Relaxed structures from a DFT study of these cases:
- a 2-atom Ti cluster on TiN(111), with a full layer of O in the places of the next N
- a single Ti adatom on TiN(111), with a full layer of O in the places of the next N
- a 3-atom Ti cluster on TiN(111), with a full layer of O in the places of the next N
- a 4-atom Ti cluster on TiN(111), with a full layer of O in the places of the next N
- a 5-atom Ti cluster on TiN(111), with a full layer of O in the places of the next N
- a 6-atom Ti cluster on TiN(111), with a full layer of O in the places of the next N

They can include metastable forms and reference structures, such as a clean host or a free molecule. Learned potentials proposed many of the starting structures, and made any amorphous part.

A slab (N36O24Ti51), relaxed in PBEsol with the first 48 atoms held:
111
Lattice="10.3475 0 0 -5.1737 8.9612 0 0 0 27.7" pbc="T T F"
O 1.725 0 2
O 6.898 0 2
O -0.862 1.494 2
O 4.311 1.494 2
O 1.725 2.987 2
O 6.898 2.987 2
O -0.862 4.481 2
O 4.311 4.481 2
O -3.449 5.974 2
O 1.725 5.974 2
O -0.862 7.468 2
O 4.311 7.468 2
Ti 3.449 0 2.95
Ti 8.623 0 2.95
Ti 0.862 1.494 2.95
Ti 6.036 1.494 2.95
Ti -1.725 2.987 2.95
Ti 3.449 2.987 2.95
Ti 0.862 4.481 2.95
Ti 6.036 4.481 2.95
Ti -1.725 5.974 2.95
Ti 3.449 5.974 2.95
Ti -4.312 7.468 2.95
Ti 0.862 7.468 2.95
N 0 0 4.17
N 5.174 0 4.17
N 2.587 1.494 4.17
N 7.761 1.494 4.17
N 0 2.987 4.17
N 5.174 2.987 4.17
N -2.587 4.481 4.17
N 2.587 4.481 4.17
N 0 5.974 4.17
N 5.174 5.974 4.17
N -2.587 7.468 4.17
N 2.587 7.468 4.17
Ti 1.725 0 5.389
Ti 6.898 0 5.389
Ti -0.862 1.494 5.389
Ti 4.311 1.494 5.389
Ti 1.725 2.987 5.389
Ti 6.898 2.987 5.389
Ti -0.862 4.481 5.389
Ti 4.311 4.481 5.389
Ti -3.449 5.974 5.389
Ti 1.725 5.974 5.389
Ti -0.862 7.468 5.389
Ti 4.311 7.468 5.389
N 8.625 0.002 6.598
N 0.86 1.493 6.598
N 6.036 1.494 6.599
N -1.723 2.985 6.601
N 3.451 2.99 6.601
N 0.862 4.481 6.599
N 6.034 4.481 6.598
N -1.724 5.977 6.598
N 3.451 5.973 6.598
N -4.311 7.468 6.6
N 0.859 7.468 6.601
N -1.724 8.959 6.598
Ti 5.172 0.005 7.805
Ti 2.587 1.494 7.796
Ti 7.758 1.49 7.804
Ti 0.004 2.988 7.804
Ti 5.178 2.986 7.805
Ti -2.586 4.48 7.796
Ti 2.584 4.484 7.805
Ti -0.002 5.97 7.804
Ti 5.174 5.975 7.791
Ti -2.588 7.468 7.791
Ti 2.586 7.468 7.796
Ti -5.173 8.96 7.791
N 6.905 0.004 9.026
N -0.882 1.528 9.011
N 4.311 1.486 9.026
N 1.718 2.983 9.026
N 6.892 2.991 9.026
N 4.291 4.446 9.011
N -0.862 4.488 9.026
N -3.451 5.977 8.997
N 1.731 5.971 9.026
N -0.822 7.468 9.011
N 4.315 7.468 8.997
N -3.451 8.958 8.997
Ti 8.617 0.048 10.19
Ti 0.824 1.523 10.191
Ti 5.997 4.452 10.19
Ti 3.443 5.926 10.19
Ti -1.68 5.993 10.191
Ti -4.311 7.468 10.181
Ti -1.68 8.943 10.191
Ti 6.036 1.494 10.277
Ti 3.426 2.948 10.253
Ti -1.747 3.026 10.253
Ti 0.862 4.481 10.277
Ti 0.908 7.468 10.253
O 5.192 0.003 11.202
O 7.749 1.508 11.202
O -0.007 3.004 11.202
O 5.167 2.97 11.202
O 2.575 4.466 11.202
O 0.018 5.971 11.202
O 2.564 1.454 11.374
O -2.61 4.521 11.374
O 2.633 7.468 11.374
O -0.1 0.173 11.534
O 5.074 5.801 11.533
O -2.387 7.468 11.534
Ti -3.485 6.037 12.259
Ti 4.384 7.468 12.26
Ti -3.485 8.899 12.26

A slab (N36O24Ti51, net moment 3 μB), relaxed in RPBE with the first 48 atoms held:
111
Lattice="10.3475 0 0 -5.1737 8.9612 0 0 0 27.7" pbc="T T F"
O 1.725 0 2
O 6.898 0 2
O -0.862 1.494 2
O 4.311 1.494 2
O 1.725 2.987 2
O 6.898 2.987 2
O -0.862 4.481 2
O 4.311 4.481 2
O -3.449 5.974 2
O 1.725 5.974 2
O -0.862 7.468 2
O 4.311 7.468 2
Ti 3.449 0 2.95
Ti 8.623 0 2.95
Ti 0.862 1.494 2.95
Ti 6.036 1.494 2.95
Ti -1.725 2.987 2.95
Ti 3.449 2.987 2.95
Ti 0.862 4.481 2.95
Ti 6.036 4.481 2.95
Ti -1.725 5.974 2.95
Ti 3.449 5.974 2.95
Ti -4.312 7.468 2.95
Ti 0.862 7.468 2.95
N 0 0 4.17
N 5.174 0 4.17
N 2.587 1.494 4.17
N 7.761 1.494 4.17
N 0 2.987 4.17
N 5.174 2.987 4.17
N -2.587 4.481 4.17
N 2.587 4.481 4.17
N 0 5.974 4.17
N 5.174 5.974 4.17
N -2.587 7.468 4.17
N 2.587 7.468 4.17
Ti 1.725 0 5.389
Ti 6.898 0 5.389
Ti -0.862 1.494 5.389
Ti 4.311 1.494 5.389
Ti 1.725 2.987 5.389
Ti 6.898 2.987 5.389
Ti -0.862 4.481 5.389
Ti 4.311 4.481 5.389
Ti -3.449 5.974 5.389
Ti 1.725 5.974 5.389
Ti -0.862 7.468 5.389
Ti 4.311 7.468 5.389
N 3.449 0 6.639
N 0.857 1.494 6.648
N 6.038 1.496 6.648
N -1.724 2.988 6.646
N 3.45 2.987 6.646
N 0.864 4.479 6.648
N 6.03 4.481 6.648
N -1.726 5.974 6.64
N 0.864 7.468 6.648
N 6.034 7.468 6.64
N 8.622 0.006 6.652
N 3.448 5.969 6.651
Ti 5.165 0.004 7.875
Ti 2.582 1.496 7.87
Ti 7.758 1.499 7.9
Ti -0.005 2.987 7.91
Ti 5.169 2.988 7.91
Ti 2.584 4.475 7.901
Ti 7.755 4.48 7.871
Ti -0.011 5.972 7.875
Ti 5.178 5.988 7.883
Ti -2.591 7.469 7.867
Ti 2.584 7.468 7.884
Ti 5.18 8.947 7.882
N 1.722 0.011 9.106
N 4.316 1.49 9.139
N 9.467 1.504 9.133
N 1.729 3.007 9.134
N 6.903 2.967 9.134
N -0.858 4.486 9.139
N 4.293 4.471 9.134
N 6.895 5.965 9.106
N -0.846 7.468 9.115
N 4.284 7.468 9.114
N 6.903 0 9.154
N 1.729 5.975 9.154
Ti 6.012 7.467 10.248
Ti 3.478 0.008 10.286
Ti 0.84 1.558 10.29
Ti 6.014 4.418 10.291
Ti -1.696 5.966 10.286
Ti 8.649 0.014 10.39
Ti 6.05 1.486 10.436
Ti -1.74 3.024 10.405
Ti 3.433 2.952 10.406
Ti 0.876 4.489 10.436
Ti 3.477 5.962 10.389
Ti 0.898 7.468 10.427
O 7.756 1.502 11.387
O -0.003 2.998 11.385
O 5.172 2.977 11.386
O 2.582 4.473 11.386
O -0.008 5.986 11.373
O 2.595 7.468 11.376
O -0.008 8.95 11.372
O 0.015 0.014 11.554
O 2.56 1.437 11.575
O -2.615 4.538 11.574
O 5.192 5.962 11.553
O -2.579 7.467 11.575
Ti 6.808 6.021 12.561
Ti -3.545 8.916 12.561
Ti -4.063 7.466 14.762

A slab (N36O24Ti51, net moment 3.2 μB), relaxed in PBEsol with the first 48 atoms held:
111
Lattice="10.3475 0 0 -5.1737 8.9612 0 0 0 27.7" pbc="T T F"
O 1.725 0 2
O 6.898 0 2
O -0.862 1.494 2
O 4.311 1.494 2
O 1.725 2.987 2
O 6.898 2.987 2
O -0.862 4.481 2
O 4.311 4.481 2
O -3.449 5.974 2
O 1.725 5.974 2
O -0.862 7.468 2
O 4.311 7.468 2
Ti 3.449 0 2.95
Ti 8.623 0 2.95
Ti 0.862 1.494 2.95
Ti 6.036 1.494 2.95
Ti -1.725 2.987 2.95
Ti 3.449 2.987 2.95
Ti 0.862 4.481 2.95
Ti 6.036 4.481 2.95
Ti -1.725 5.974 2.95
Ti 3.449 5.974 2.95
Ti -4.312 7.468 2.95
Ti 0.862 7.468 2.95
N 0 0 4.17
N 5.174 0 4.17
N 2.587 1.494 4.17
N 7.761 1.494 4.17
N 0 2.987 4.17
N 5.174 2.987 4.17
N -2.587 4.481 4.17
N 2.587 4.481 4.17
N 0 5.974 4.17
N 5.174 5.974 4.17
N -2.587 7.468 4.17
N 2.587 7.468 4.17
Ti 1.725 0 5.389
Ti 6.898 0 5.389
Ti -0.862 1.494 5.389
Ti 4.311 1.494 5.389
Ti 1.725 2.987 5.389
Ti 6.898 2.987 5.389
Ti -0.862 4.481 5.389
Ti 4.311 4.481 5.389
Ti -3.449 5.974 5.389
Ti 1.725 5.974 5.389
Ti -0.862 7.468 5.389
Ti 4.311 7.468 5.389
N 3.448 0.001 6.594
N 8.623 0.005 6.606
N 0.857 1.492 6.602
N 6.038 1.497 6.6
N -1.722 2.987 6.6
N 3.451 2.987 6.6
N 0.865 4.477 6.6
N 6.031 4.483 6.602
N -1.725 5.974 6.594
N 3.45 5.97 6.606
N -4.312 7.468 6.597
N 0.863 7.468 6.602
Ti 5.168 0.007 7.794
Ti 2.583 1.496 7.795
Ti 7.759 1.499 7.82
Ti -0.002 2.985 7.829
Ti 5.172 2.99 7.829
Ti 2.585 4.476 7.821
Ti 7.757 4.478 7.794
Ti -0.006 5.968 7.794
Ti 5.179 5.989 7.809
Ti -2.589 7.468 7.79
Ti 2.582 7.468 7.802
Ti 5.178 8.946 7.809
N 1.724 0.011 8.996
N 6.904 -0.001 9.042
N 4.316 1.489 9.031
N 9.465 1.505 9.025
N 1.73 3.008 9.024
N 6.903 2.967 9.024
N -0.858 4.486 9.031
N 4.291 4.469 9.026
N 1.731 5.975 9.043
N 6.897 5.963 8.997
N -0.842 7.468 9.005
N 4.284 7.468 9.012
Ti 6.02 7.469 10.132
Ti 0.836 1.564 10.158
Ti 6.009 4.411 10.158
Ti -1.695 5.975 10.161
Ti -1.696 8.96 10.162
Ti 8.652 0.013 10.258
Ti 6.048 1.485 10.289
Ti 3.43 2.95 10.267
Ti -1.744 3.025 10.267
Ti 0.875 4.489 10.289
Ti 3.478 5.962 10.258
Ti 0.896 7.468 10.28
O 7.755 1.5 11.212
O -0.004 2.998 11.215
O 5.17 2.976 11.215
O 2.581 4.474 11.212
O -0.005 5.984 11.2
O 2.595 7.468 11.204
O -0.005 8.952 11.2
O 0.005 0.021 11.364
O 2.557 1.444 11.391
O 7.73 4.53 11.391
O 5.179 5.954 11.365
O -2.539 7.468 11.392
Ti 6.817 6.032 12.313
Ti -3.531 8.903 12.311
Ti -4.115 7.464 14.449

A slab (N36O24Ti52, net moment 5.6 μB), relaxed in r2SCAN+rVV10 with the first 48 atoms held:
112
Lattice="10.3475 0 0 -5.1737 8.9612 0 0 0 27.7" pbc="T T F"
O 1.725 0 2
O 6.898 0 2
O -0.862 1.494 2
O 4.311 1.494 2
O 1.725 2.987 2
O 6.898 2.987 2
O -0.862 4.481 2
O 4.311 4.481 2
O -3.449 5.974 2
O 1.725 5.974 2
O -0.862 7.468 2
O 4.311 7.468 2
Ti 3.449 0 2.95
Ti 8.623 0 2.95
Ti 0.862 1.494 2.95
Ti 6.036 1.494 2.95
Ti -1.725 2.987 2.95
Ti 3.449 2.987 2.95
Ti 0.862 4.481 2.95
Ti 6.036 4.481 2.95
Ti -1.725 5.974 2.95
Ti 3.449 5.974 2.95
Ti -4.312 7.468 2.95
Ti 0.862 7.468 2.95
N 0 0 4.17
N 5.174 0 4.17
N 2.587 1.494 4.17
N 7.761 1.494 4.17
N 0 2.987 4.17
N 5.174 2.987 4.17
N -2.587 4.481 4.17
N 2.587 4.481 4.17
N 0 5.974 4.17
N 5.174 5.974 4.17
N -2.587 7.468 4.17
N 2.587 7.468 4.17
Ti 1.725 0 5.389
Ti 6.898 0 5.389
Ti -0.862 1.494 5.389
Ti 4.311 1.494 5.389
Ti 1.725 2.987 5.389
Ti 6.898 2.987 5.389
Ti -0.862 4.481 5.389
Ti 4.311 4.481 5.389
Ti -3.449 5.974 5.389
Ti 1.725 5.974 5.389
Ti -0.862 7.468 5.389
Ti 4.311 7.468 5.389
N 3.442 0.005 6.62
N 8.623 0.003 6.613
N 0.866 1.499 6.615
N 6.037 1.489 6.614
N -1.726 2.989 6.623
N 3.452 2.99 6.611
N 0.867 4.488 6.616
N 6.036 4.478 6.615
N -1.724 5.974 6.621
N 3.453 5.977 6.61
N -4.312 7.478 6.619
N 0.865 7.468 6.621
Ti -0.004 0.025 7.839
Ti -0.002 2.997 7.827
Ti 5.18 2.981 7.837
Ti 2.599 4.487 7.842
Ti 7.752 4.492 7.835
Ti -0.006 5.975 7.838
Ti 5.184 5.976 7.813
Ti -2.582 7.465 7.826
Ti 2.597 7.461 7.831
Ti -0.009 8.957 7.834
Ti 2.586 1.512 7.863
Ti 7.755 1.489 7.851
N 4.316 1.473 9.05
N 1.704 2.986 9.048
N 6.89 2.96 9.047
N 4.327 4.48 9.05
N 1.743 5.983 9.039
N 1.7 0.012 9.067
N 6.897 0.004 9.074
N 9.481 1.496 9.071
N -0.842 4.491 9.08
N -3.44 5.984 9.056
N -0.866 7.469 9.063
N 4.32 7.491 9.052
Ti 3.402 0.042 10.236
Ti 3.415 2.933 10.209
Ti 8.594 2.948 10.216
Ti 6.054 4.447 10.171
Ti 0.983 4.487 10.241
Ti 3.468 6.015 10.216
Ti -4.326 7.498 10.248
Ti 0.927 7.469 10.218
Ti 0.834 1.527 10.311
Ti 5.99 1.492 10.309
Ti -1.718 5.995 10.277
Ti 8.615 0.02 10.355
O 10.326 0.013 11.263
O 2.572 1.516 11.268
O 7.746 1.481 11.261
O 2.617 7.466 11.264
O 5.149 2.971 11.44
O -0.043 3.081 11.403
O 2.644 4.483 11.443
O -0.051 8.878 11.403
O 7.683 4.362 11.479
O 0.186 5.969 11.503
O 5.226 5.981 11.503
O -2.678 7.614 11.532
Ti 4.342 4.418 12.347
Ti -0.902 7.375 12.442
Ti -0.905 4.574 12.459
Ti -3.29 5.966 12.53

A slab (N36O24Ti52, net moment 6.1 μB), relaxed in r2SCAN+rVV10 with the first 48 atoms held:
112
Lattice="10.3475 0 0 -5.1737 8.9612 0 0 0 27.7" pbc="T T F"
O 1.725 0 2
O 6.898 0 2
O -0.862 1.494 2
O 4.311 1.494 2
O 1.725 2.987 2
O 6.898 2.987 2
O -0.862 4.481 2
O 4.311 4.481 2
O -3.449 5.974 2
O 1.725 5.974 2
O -0.862 7.468 2
O 4.311 7.468 2
Ti 3.449 0 2.95
Ti 8.623 0 2.95
Ti 0.862 1.494 2.95
Ti 6.036 1.494 2.95
Ti -1.725 2.987 2.95
Ti 3.449 2.987 2.95
Ti 0.862 4.481 2.95
Ti 6.036 4.481 2.95
Ti -1.725 5.974 2.95
Ti 3.449 5.974 2.95
Ti -4.312 7.468 2.95
Ti 0.862 7.468 2.95
N 0 0 4.17
N 5.174 0 4.17
N 2.587 1.494 4.17
N 7.761 1.494 4.17
N 0 2.987 4.17
N 5.174 2.987 4.17
N -2.587 4.481 4.17
N 2.587 4.481 4.17
N 0 5.974 4.17
N 5.174 5.974 4.17
N -2.587 7.468 4.17
N 2.587 7.468 4.17
Ti 1.725 0 5.389
Ti 6.898 0 5.389
Ti -0.862 1.494 5.389
Ti 4.311 1.494 5.389
Ti 1.725 2.987 5.389
Ti 6.898 2.987 5.389
Ti -0.862 4.481 5.389
Ti 4.311 4.481 5.389
Ti -3.449 5.974 5.389
Ti 1.725 5.974 5.389
Ti -0.862 7.468 5.389
Ti 4.311 7.468 5.389
N 0.862 1.502 6.618
N 6.038 1.492 6.62
N -1.724 2.987 6.612
N 3.442 2.992 6.62
N 0.865 4.484 6.616
N 6.037 4.474 6.613
N -1.729 5.973 6.622
N 3.45 5.974 6.611
N 0.864 7.471 6.616
N 6.034 7.461 6.615
N -1.725 8.958 6.623
N 3.453 8.959 6.61
Ti 0.009 0 7.812
Ti 2.591 1.487 7.827
Ti 7.771 1.484 7.83
Ti -0.002 3.01 7.838
Ti 5.168 2.978 7.829
Ti -0.008 5.981 7.823
Ti 5.176 5.961 7.832
Ti -2.599 7.472 7.832
Ti 2.594 7.474 7.842
Ti -0.009 8.958 7.842
Ti 2.583 4.493 7.866
Ti 7.755 4.47 7.855
N 6.916 0.007 9.038
N 4.315 4.459 9.049
N 6.889 5.944 9.045
N 1.703 5.97 9.047
N 4.324 7.463 9.048
N 1.735 0.006 9.06
N -0.855 1.516 9.052
N 4.306 1.491 9.067
N 1.699 2.996 9.067
N 6.896 2.988 9.076
N -0.867 4.479 9.072
N -0.845 7.476 9.082
Ti 8.635 0.037 10.215
Ti 0.84 1.525 10.243
Ti 6.102 1.492 10.214
Ti 3.403 3.029 10.232
Ti -1.753 5.932 10.216
Ti 3.412 5.916 10.211
Ti 6.047 7.426 10.168
Ti 0.982 7.47 10.24
Ti 3.453 0.011 10.284
Ti 0.833 4.511 10.31
Ti 5.992 4.475 10.306
Ti -1.734 3.006 10.356
O 7.793 1.491 11.266
O -0.021 3.001 11.267
O 2.572 4.502 11.27
O 7.748 4.467 11.264
O 5.122 2.897 11.405
O 5.148 5.951 11.441
O -0.044 6.067 11.409
O 2.643 7.468 11.444
O 0.053 0.005 11.497
O 2.497 1.637 11.531
O -2.672 7.344 11.482
O 0.182 8.956 11.502
Ti 4.345 7.402 12.345
Ti 4.271 1.401 12.449
Ti -0.911 7.562 12.455
Ti -3.292 8.953 12.532

A slab (N36O24Ti52, net moment 2.5 μB), relaxed in r2SCAN+rVV10 with the first 48 atoms held:
112
Lattice="10.3475 0 0 -5.1737 8.9612 0 0 0 27.7" pbc="T T F"
O 1.725 0 2
O 6.898 0 2
O -0.862 1.494 2
O 4.311 1.494 2
O 1.725 2.987 2
O 6.898 2.987 2
O -0.862 4.481 2
O 4.311 4.481 2
O -3.449 5.974 2
O 1.725 5.974 2
O -0.862 7.468 2
O 4.311 7.468 2
Ti 3.449 0 2.95
Ti 8.623 0 2.95
Ti 0.862 1.494 2.95
Ti 6.036 1.494 2.95
Ti -1.725 2.987 2.95
Ti 3.449 2.987 2.95
Ti 0.862 4.481 2.95
Ti 6.036 4.481 2.95
Ti -1.725 5.974 2.95
Ti 3.449 5.974 2.95
Ti -4.312 7.468 2.95
Ti 0.862 7.468 2.95
N 0 0 4.17
N 5.174 0 4.17
N 2.587 1.494 4.17
N 7.761 1.494 4.17
N 0 2.987 4.17
N 5.174 2.987 4.17
N -2.587 4.481 4.17
N 2.587 4.481 4.17
N 0 5.974 4.17
N 5.174 5.974 4.17
N -2.587 7.468 4.17
N 2.587 7.468 4.17
Ti 1.725 0 5.389
Ti 6.898 0 5.389
Ti -0.862 1.494 5.389
Ti 4.311 1.494 5.389
Ti 1.725 2.987 5.389
Ti 6.898 2.987 5.389
Ti -0.862 4.481 5.389
Ti 4.311 4.481 5.389
Ti -3.449 5.974 5.389
Ti 1.725 5.974 5.389
Ti -0.862 7.468 5.389
Ti 4.311 7.468 5.389
N 8.623 0 6.611
N 0.861 1.486 6.615
N 6.043 1.497 6.615
N -1.72 2.987 6.615
N 3.449 2.987 6.616
N 0.861 4.489 6.615
N 6.043 4.478 6.615
N -1.725 5.974 6.611
N 3.443 5.979 6.615
N 0.86 7.472 6.615
N 6.034 7.464 6.615
N -1.731 8.956 6.616
Ti 5.168 0.011 7.822
Ti 2.591 1.5 7.827
Ti 0.012 2.987 7.822
Ti 5.166 2.987 7.827
Ti 2.591 4.474 7.827
Ti 5.168 5.963 7.822
Ti 7.771 1.495 7.852
Ti -2.577 4.479 7.852
Ti -0.004 5.984 7.852
Ti -2.594 7.459 7.852
Ti 2.58 7.476 7.852
Ti 5.17 8.951 7.852
N 4.318 1.482 9.04
N 1.711 2.987 9.04
N 4.318 4.492 9.04
N 6.905 0 9.073
N 9.482 1.488 9.073
N 6.921 2.987 9.053
N -0.865 4.486 9.073
N -3.443 5.974 9.073
N 1.713 5.994 9.053
N -0.866 7.462 9.073
N 4.308 7.473 9.073
N -3.461 8.942 9.054
Ti 3.449 2.987 10.149
Ti 0.829 1.447 10.212
Ti 6.092 1.489 10.212
Ti 0.83 4.527 10.212
Ti 6.092 4.485 10.211
Ti 3.425 6.025 10.211
Ti -1.749 8.91 10.212
Ti -1.686 2.987 10.31
Ti 6.016 7.434 10.31
Ti 0.843 7.502 10.31
Ti 8.622 0 10.361
Ti -1.724 5.974 10.361
O 7.771 1.495 11.269
O -2.576 4.479 11.27
O -0.004 5.984 11.269
O -2.594 7.46 11.269
O 2.58 7.476 11.27
O 5.17 8.951 11.269
O 5.12 0.093 11.414
O 2.568 1.462 11.439
O 0.107 2.987 11.414
O 5.211 2.987 11.439
O 2.568 4.513 11.439
O 5.12 5.882 11.414
Ti 4.245 1.61 12.532
Ti 1.858 2.987 12.532
Ti 4.245 4.365 12.531
Ti 3.45 2.988 14.533

A slab (N36O24Ti52, net moment 2.1 μB), relaxed in r2SCAN+rVV10 with the first 48 atoms held:
112
Lattice="10.3475 0 0 -5.1737 8.9612 0 0 0 27.7" pbc="T T F"
O 1.725 0 2
O 6.898 0 2
O -0.862 1.494 2
O 4.311 1.494 2
O 1.725 2.987 2
O 6.898 2.987 2
O -0.862 4.481 2
O 4.311 4.481 2
O -3.449 5.974 2
O 1.725 5.974 2
O -0.862 7.468 2
O 4.311 7.468 2
Ti 3.449 0 2.95
Ti 8.623 0 2.95
Ti 0.862 1.494 2.95
Ti 6.036 1.494 2.95
Ti -1.725 2.987 2.95
Ti 3.449 2.987 2.95
Ti 0.862 4.481 2.95
Ti 6.036 4.481 2.95
Ti -1.725 5.974 2.95
Ti 3.449 5.974 2.95
Ti -4.312 7.468 2.95
Ti 0.862 7.468 2.95
N 0 0 4.17
N 5.174 0 4.17
N 2.587 1.494 4.17
N 7.761 1.494 4.17
N 0 2.987 4.17
N 5.174 2.987 4.17
N -2.587 4.481 4.17
N 2.587 4.481 4.17
N 0 5.974 4.17
N 5.174 5.974 4.17
N -2.587 7.468 4.17
N 2.587 7.468 4.17
Ti 1.725 0 5.389
Ti 6.898 0 5.389
Ti -0.862 1.494 5.389
Ti 4.311 1.494 5.389
Ti 1.725 2.987 5.389
Ti 6.898 2.987 5.389
Ti -0.862 4.481 5.389
Ti 4.311 4.481 5.389
Ti -3.449 5.974 5.389
Ti 1.725 5.974 5.389
Ti -0.862 7.468 5.389
Ti 4.311 7.468 5.389
N 8.622 0.001 6.61
N 0.861 1.486 6.614
N 6.041 1.497 6.614
N -1.723 2.987 6.613
N 3.449 2.987 6.616
N 0.861 4.487 6.615
N 6.043 4.477 6.614
N -1.725 5.974 6.61
N 3.443 5.978 6.615
N 0.859 7.472 6.614
N 6.034 7.465 6.612
N -1.731 8.957 6.614
Ti 5.167 0.01 7.823
Ti 2.588 1.501 7.826
Ti 7.769 1.496 7.848
Ti 0.005 2.987 7.813
Ti 5.165 2.988 7.826
Ti 2.588 4.476 7.823
Ti -0.004 5.984 7.848
Ti 5.17 5.968 7.813
Ti -2.594 7.46 7.848
Ti 2.58 7.475 7.848
Ti -2.578 4.479 7.851
Ti 5.168 8.951 7.851
N 4.315 1.486 9.043
N 1.716 2.986 9.045
N 4.315 4.488 9.045
N 1.712 5.995 9.05
N 6.904 0.002 9.072
N 9.484 1.49 9.072
N 6.921 2.988 9.051
N -0.865 4.486 9.07
N -3.446 5.973 9.072
N -0.868 7.463 9.071
N 4.307 7.472 9.069
N -3.462 8.942 9.052
Ti 0.835 1.446 10.216
Ti 6.09 1.495 10.211
Ti 3.457 2.972 10.19
Ti 0.83 4.526 10.205
Ti 6.09 4.479 10.216
Ti 3.424 6.024 10.204
Ti -1.754 8.914 10.211
Ti -1.684 2.988 10.308
Ti 6.015 7.432 10.307
Ti 0.842 7.501 10.307
Ti 8.618 0.001 10.359
Ti -1.723 5.977 10.357
O 7.775 1.496 11.266
O -2.572 4.483 11.264
O -0.004 5.985 11.265
O -2.596 7.457 11.265
O 2.58 7.477 11.265
O 5.164 8.949 11.264
O 5.124 0.087 11.401
O 2.538 1.439 11.444
O 0.102 2.991 11.403
O 5.245 3.003 11.444
O 2.561 4.526 11.431
O 5.119 5.887 11.402
Ti 4.245 1.608 12.505
Ti 1.855 3.004 12.535
Ti 4.231 4.376 12.535
Ti 3.445 2.994 14.544

A slab (N36O24Ti52, net moment 2.3 μB), relaxed in r2SCAN+rVV10 with the first 48 atoms held:
112
Lattice="10.3475 0 0 -5.1737 8.9612 0 0 0 27.7" pbc="T T F"
O 1.725 0 2
O 6.898 0 2
O -0.862 1.494 2
O 4.311 1.494 2
O 1.725 2.987 2
O 6.898 2.987 2
O -0.862 4.481 2
O 4.311 4.481 2
O -3.449 5.974 2
O 1.725 5.974 2
O -0.862 7.468 2
O 4.311 7.468 2
Ti 3.449 0 2.95
Ti 8.623 0 2.95
Ti 0.862 1.494 2.95
Ti 6.036 1.494 2.95
Ti -1.725 2.987 2.95
Ti 3.449 2.987 2.95
Ti 0.862 4.481 2.95
Ti 6.036 4.481 2.95
Ti -1.725 5.974 2.95
Ti 3.449 5.974 2.95
Ti -4.312 7.468 2.95
Ti 0.862 7.468 2.95
N 0 0 4.17
N 5.174 0 4.17
N 2.587 1.494 4.17
N 7.761 1.494 4.17
N 0 2.987 4.17
N 5.174 2.987 4.17
N -2.587 4.481 4.17
N 2.587 4.481 4.17
N 0 5.974 4.17
N 5.174 5.974 4.17
N -2.587 7.468 4.17
N 2.587 7.468 4.17
Ti 1.725 0 5.389
Ti 6.898 0 5.389
Ti -0.862 1.494 5.389
Ti 4.311 1.494 5.389
Ti 1.725 2.987 5.389
Ti 6.898 2.987 5.389
Ti -0.862 4.481 5.389
Ti 4.311 4.481 5.389
Ti -3.449 5.974 5.389
Ti 1.725 5.974 5.389
Ti -0.862 7.468 5.389
Ti 4.311 7.468 5.389
N 3.446 0.002 6.613
N 0.862 1.496 6.618
N 6.032 1.493 6.614
N -1.723 2.991 6.622
N 3.448 2.989 6.623
N 0.861 4.479 6.612
N 6.041 4.483 6.616
N -1.718 5.971 6.618
N 3.452 5.975 6.619
N 0.857 7.465 6.613
N 6.029 7.471 6.616
N 3.443 8.957 6.614
Ti 10.329 0.006 7.824
Ti 2.592 1.494 7.838
Ti 7.752 1.492 7.825
Ti 0.001 2.996 7.848
Ti 5.181 3 7.822
Ti -2.592 4.492 7.844
Ti 2.581 4.484 7.834
Ti 5.18 5.963 7.838
Ti -2.591 7.468 7.806
Ti 2.573 7.465 7.848
Ti -0.008 8.96 7.824
Ti 0.007 5.959 7.858
N 4.305 1.469 9.041
N 6.886 2.961 9.045
N -3.459 5.989 9.026
N 1.731 5.956 9.049
N -0.874 7.465 9.042
N 1.703 0.01 9.057
N 6.913 0.018 9.056
N 9.489 1.478 9.061
N 1.72 2.993 9.08
N -0.845 4.484 9.075
N 4.325 4.479 9.068
N 4.316 7.496 9.067
Ti 3.439 2.934 10.214
Ti -1.676 2.966 10.183
Ti 6.099 4.481 10.244
Ti -1.736 5.992 10.176
Ti 3.413 6.037 10.214
Ti -4.301 7.489 10.25
Ti 0.927 7.467 10.194
Ti 8.624 0.041 10.332
Ti 5.993 1.442 10.256
Ti 0.857 1.513 10.346
Ti 0.892 4.504 10.323
Ti -1.763 8.947 10.254
O 0.004 0.017 11.263
O 2.59 1.482 11.268
O -0.008 2.991 11.261
O 2.58 7.485 11.269
O 7.728 1.556 11.409
O 2.674 4.494 11.425
O -0.001 5.983 11.427
O -0.003 8.939 11.435
O 5.203 2.871 11.517
O 5.113 6.076 11.472
O -2.637 7.43 11.597
Ti -0.801 7.453 12.323
Ti 7.095 3.194 12.429
Ti 4.42 4.427 12.369
Ti 6.797 5.875 12.601
O -2.506 4.607 13.364
